Relaxed structures: Fm-3m Au(111) on P43212 ZnP2(001)

14 cells of Au(111) on 4 of ZnP2(001), with [1-21] along [100]; the film is strained by +0.0% and −1.0% in the plane and +0.7% along its normal. The learned potential PET-MAD placed the film on the substrate, for up to three pairs of terminations. DFT then relaxed up to 6 Å on each side of the interface, with the rest of the substrate held and the rest of the film rigid, and the same atoms of each slab alone.

The interface (70 Au, 64 P and 32 Zn atoms), relaxed in r2SCAN+rVV10:
166
Lattice="5.0366 0 0 0 20.1465 0 0 0 43.2" pbc="T T F"
P 3.63 1.012 7.418
P 3.63 6.048 7.418
P 3.63 11.085 7.418
P 3.63 16.122 7.418
Zn 2.032 4.403 7.825
Zn 2.032 9.44 7.825
Zn 2.032 14.476 7.825
Zn 2.032 19.513 7.825
P 0.034 0.035 8.812
P 2.632 2.392 8.767
P 0.034 5.072 8.812
P 2.632 7.429 8.767
P 0.034 10.109 8.812
P 2.632 12.465 8.767
P 0.034 15.145 8.812
P 2.632 17.502 8.767
P 0.971 1.59 10.011
P 0.971 6.626 10.011
P 0.971 11.663 10.011
P 0.971 16.7 10.011
Zn 4.339 3.268 10.157
Zn 4.339 8.305 10.157
Zn 4.339 13.341 10.157
Zn 4.339 18.378 10.157
Zn 1.743 0.681 12.01
Zn 1.743 5.718 12.01
Zn 1.743 10.755 12.01
Zn 1.743 15.791 12.01
P 3.431 4.037 12.164
P 3.431 9.074 12.164
P 3.431 14.111 12.164
P 3.431 19.147 12.164
P 2.56 2.422 13.393
P 4.995 4.94 13.358
P 2.56 7.459 13.393
P 4.995 9.977 13.358
P 2.56 12.495 13.393
P 4.995 15.014 13.358
P 2.56 17.532 13.393
P 4.995 20.05 13.358
P 4.124 1.519 14.587
P 4.124 6.556 14.587
P 4.124 11.592 14.587
P 4.124 16.629 14.587
Zn 0.775 3.2 14.741
Zn 0.775 8.236 14.741
Zn 0.775 13.273 14.741
Zn 0.775 18.31 14.741
Zn 3.2 0.775 16.602
Zn 3.2 5.811 16.602
Zn 3.2 10.848 16.602
Zn 3.2 15.885 16.602
P 1.519 4.124 16.756
P 1.519 9.161 16.756
P 1.519 14.197 16.756
P 1.519 19.234 16.756
P 2.422 2.56 17.95
P 2.422 7.597 17.95
P 2.422 12.633 17.95
P 2.422 17.67 17.95
P 4.94 4.995 17.984
P 4.94 10.032 17.984
P 4.94 15.068 17.984
P 4.94 20.105 17.984
P 4.045 3.424 19.173
P 4.035 8.47 19.191
P 4.031 13.512 19.2
P 4.053 18.519 19.164
Zn 0.678 1.745 19.302
Zn 0.679 6.778 19.331
Zn 0.684 11.818 19.346
Zn 0.702 16.842 19.348
Zn 3.278 19.416 21.148
Zn 3.29 4.337 21.172
Zn 3.279 9.389 21.214
Zn 3.281 14.442 21.233
P 1.613 0.952 21.264
P 1.599 6.003 21.333
P 1.594 11.086 21.385
P 1.597 16.147 21.405
P 0.033 0.062 22.438
P 2.466 2.569 22.49
P 0.054 5.052 22.537
P 2.472 7.611 22.566
P 0.031 10.145 22.579
P 2.47 12.698 22.632
P 0.008 15.257 22.593
P 2.497 17.764 22.628
P 0.929 3.412 23.728
P 0.874 8.47 23.75
Zn 4.242 1.788 23.773
P 0.86 13.608 23.799
P 0.947 18.759 23.814
Zn 4.243 6.75 23.876
Zn 4.235 11.83 24.003
Zn 4.292 17.04 24
Au 1.283 20.143 25.88
Au 1.317 14.417 26.019
Au 1.299 2.956 26.102
Au 1.32 8.717 26.087
Au 3.796 10.156 26.109
Au 3.775 1.422 26.218
Au 3.756 4.406 26.158
Au 1.23 5.818 26.199
Au 1.281 11.534 26.229
Au 3.793 15.832 26.212
Au 1.285 17.24 26.221
Au 3.756 18.699 26.224
Au 3.752 7.216 26.304
Au 3.768 12.97 26.299
Au 0.488 1.432 28.467
Au 2.946 0.013 28.573
Au 2.946 2.888 28.558
Au 0.409 4.303 28.582
Au 2.917 5.751 28.623
Au 0.427 7.224 28.6
Au 2.908 8.674 28.552
Au 0.403 10.068 28.565
Au 2.931 11.521 28.627
Au 0.433 12.982 28.605
Au 2.916 14.419 28.569
Au 0.436 15.825 28.568
Au 2.948 17.298 28.614
Au 0.44 18.748 28.577
Au 4.624 0.013 30.955
Au 2.106 1.453 30.955
Au 4.624 2.892 30.955
Au 2.106 4.331 30.955
Au 4.624 5.77 30.955
Au 2.106 7.209 30.955
Au 4.624 8.648 30.955
Au 2.106 10.087 30.955
Au 4.624 11.526 30.955
Au 2.106 12.965 30.955
Au 4.624 14.404 30.955
Au 2.106 15.843 30.955
Au 4.624 17.282 30.955
Au 2.106 18.721 30.955
Au 1.266 0.009 33.345
Au 3.784 1.448 33.345
Au 1.266 2.887 33.345
Au 3.784 4.326 33.345
Au 1.266 5.765 33.345
Au 3.784 7.204 33.345
Au 1.266 8.643 33.345
Au 3.784 10.082 33.345
Au 1.266 11.521 33.345
Au 3.784 12.96 33.345
Au 1.266 14.399 33.345
Au 3.784 15.838 33.345
Au 1.266 17.277 33.345
Au 3.784 18.716 33.345
Au 2.945 0.009 35.793
Au 0.426 1.448 35.793
Au 2.945 2.888 35.793
Au 0.426 4.327 35.793
Au 2.945 5.766 35.793
Au 0.426 7.205 35.793
Au 2.945 8.644 35.793
Au 0.426 10.083 35.793
Au 2.945 11.522 35.793
Au 0.426 12.961 35.793
Au 2.945 14.4 35.793
Au 0.426 15.839 35.793
Au 2.945 17.278 35.793
Au 0.426 18.717 35.793

The slab of P43212 ZnP2(001) alone (64 P and 32 Zn atoms), relaxed in r2SCAN+rVV10:
96
Lattice="5.0366 0 0 0 20.1465 0 0 0 30.24" pbc="T T F"
P 3.63 1.012 6.867
P 3.63 6.048 6.867
P 3.63 11.085 6.867
P 3.63 16.122 6.867
Zn 2.032 4.403 7.275
Zn 2.032 9.44 7.275
Zn 2.032 14.476 7.275
Zn 2.032 19.513 7.275
P 2.632 2.392 8.217
P 2.632 7.429 8.217
P 2.632 12.465 8.217
P 2.632 17.502 8.217
P 0.034 0.035 8.262
P 0.034 5.072 8.262
P 0.034 10.109 8.262
P 0.034 15.145 8.262
P 0.971 1.59 9.46
P 0.971 6.626 9.46
P 0.971 11.663 9.46
P 0.971 16.7 9.46
Zn 4.339 3.268 9.607
Zn 4.339 8.305 9.607
Zn 4.339 13.341 9.607
Zn 4.339 18.378 9.607
Zn 1.743 0.681 11.46
Zn 1.743 5.718 11.46
Zn 1.743 10.755 11.46
Zn 1.743 15.791 11.46
P 3.431 4.037 11.613
P 3.431 9.074 11.613
P 3.431 14.111 11.613
P 3.431 19.147 11.613
P 2.56 2.422 12.842
P 4.995 4.94 12.808
P 2.56 7.459 12.842
P 4.995 9.977 12.808
P 2.56 12.495 12.842
P 4.995 15.014 12.808
P 2.56 17.532 12.842
P 4.995 20.05 12.808
P 4.124 1.519 14.036
P 4.124 6.556 14.036
P 4.124 11.592 14.036
P 4.124 16.629 14.036
Zn 0.775 3.2 14.19
Zn 0.775 8.236 14.19
Zn 0.775 13.273 14.19
Zn 0.775 18.31 14.19
Zn 3.2 0.775 16.051
Zn 3.2 5.811 16.051
Zn 3.2 10.848 16.051
Zn 3.2 15.885 16.051
P 1.519 4.124 16.205
P 1.519 9.161 16.205
P 1.519 14.197 16.205
P 1.519 19.234 16.205
P 2.422 2.56 17.399
P 4.94 4.995 17.434
P 2.422 7.597 17.399
P 4.94 10.032 17.434
P 2.422 12.633 17.399
P 4.94 15.068 17.434
P 2.422 17.67 17.399
P 4.94 20.105 17.434
P 4.04 3.426 18.634
P 4.04 8.462 18.634
P 4.041 13.499 18.633
P 4.041 18.535 18.634
Zn 0.684 1.738 18.78
Zn 0.684 6.775 18.779
Zn 0.684 11.812 18.779
Zn 0.684 16.848 18.78
Zn 3.288 4.348 20.644
Zn 3.288 9.383 20.645
Zn 3.289 14.42 20.644
Zn 3.289 19.457 20.644
P 1.597 0.988 20.794
P 1.596 6.025 20.795
P 1.596 11.061 20.794
P 1.597 16.098 20.795
P 0.063 0.035 21.997
P 2.411 2.644 22.039
P 0.062 5.072 21.997
P 2.41 7.681 22.039
P 0.063 10.107 21.997
P 2.413 12.716 22.038
P 0.063 15.145 21.997
P 2.411 17.754 22.039
Zn 4.422 2.035 22.976
Zn 4.421 7.072 22.977
Zn 4.423 12.107 22.976
Zn 4.422 17.145 22.976
P 1.036 3.632 23.398
P 1.035 8.668 23.4
P 1.037 13.704 23.397
P 1.037 18.742 23.398

The strained slab of Fm-3m Au(111) alone (70 Au atoms), relaxed in r2SCAN+rVV10:
70
Lattice="5.0366 0 0 0 20.1465 0 0 0 23.04" pbc="T T F"
Au 1.251 0.007 6.762
Au 3.769 1.446 6.762
Au 1.251 2.885 6.762
Au 3.77 4.324 6.763
Au 1.252 5.764 6.763
Au 3.77 7.203 6.763
Au 1.251 8.642 6.762
Au 3.769 10.081 6.762
Au 1.251 11.52 6.762
Au 3.769 12.959 6.762
Au 1.251 14.398 6.762
Au 3.769 15.837 6.762
Au 1.25 17.276 6.763
Au 3.769 18.715 6.763
Au 2.936 0.003 9.165
Au 0.417 1.442 9.165
Au 2.936 2.882 9.165
Au 0.418 4.321 9.165
Au 2.936 5.76 9.165
Au 0.417 7.199 9.165
Au 2.936 8.638 9.165
Au 0.417 10.077 9.165
Au 2.935 11.516 9.165
Au 0.416 12.955 9.165
Au 2.935 14.394 9.165
Au 0.417 15.833 9.165
Au 2.936 17.272 9.165
Au 0.417 18.711 9.165
Au 4.626 0 11.526
Au 2.108 1.439 11.526
Au 4.626 2.878 11.526
Au 2.108 4.317 11.526
Au 4.626 5.756 11.526
Au 2.108 7.195 11.526
Au 4.626 8.634 11.526
Au 2.108 10.073 11.526
Au 4.626 11.512 11.526
Au 2.108 12.951 11.526
Au 4.626 14.39 11.526
Au 2.108 15.829 11.526
Au 4.626 17.268 11.526
Au 2.108 18.707 11.526
Au 3.786 1.434 13.916
Au 1.268 2.873 13.916
Au 3.786 4.312 13.916
Au 1.268 5.751 13.916
Au 3.786 7.19 13.916
Au 1.268 8.629 13.916
Au 3.786 10.068 13.916
Au 1.268 11.508 13.916
Au 3.786 12.946 13.916
Au 1.268 14.386 13.916
Au 3.786 15.825 13.916
Au 1.268 17.264 13.916
Au 3.786 18.703 13.916
Au 1.268 20.142 13.916
Au 0.428 1.435 16.364
Au 2.946 2.874 16.364
Au 0.428 4.313 16.364
Au 2.946 5.752 16.364
Au 0.428 7.191 16.364
Au 2.946 8.63 16.364
Au 0.428 10.069 16.364
Au 2.946 11.508 16.364
Au 0.428 12.947 16.364
Au 2.946 14.386 16.364
Au 0.428 15.825 16.364
Au 2.946 17.264 16.364
Au 0.428 18.703 16.364
Au 2.946 20.142 16.364
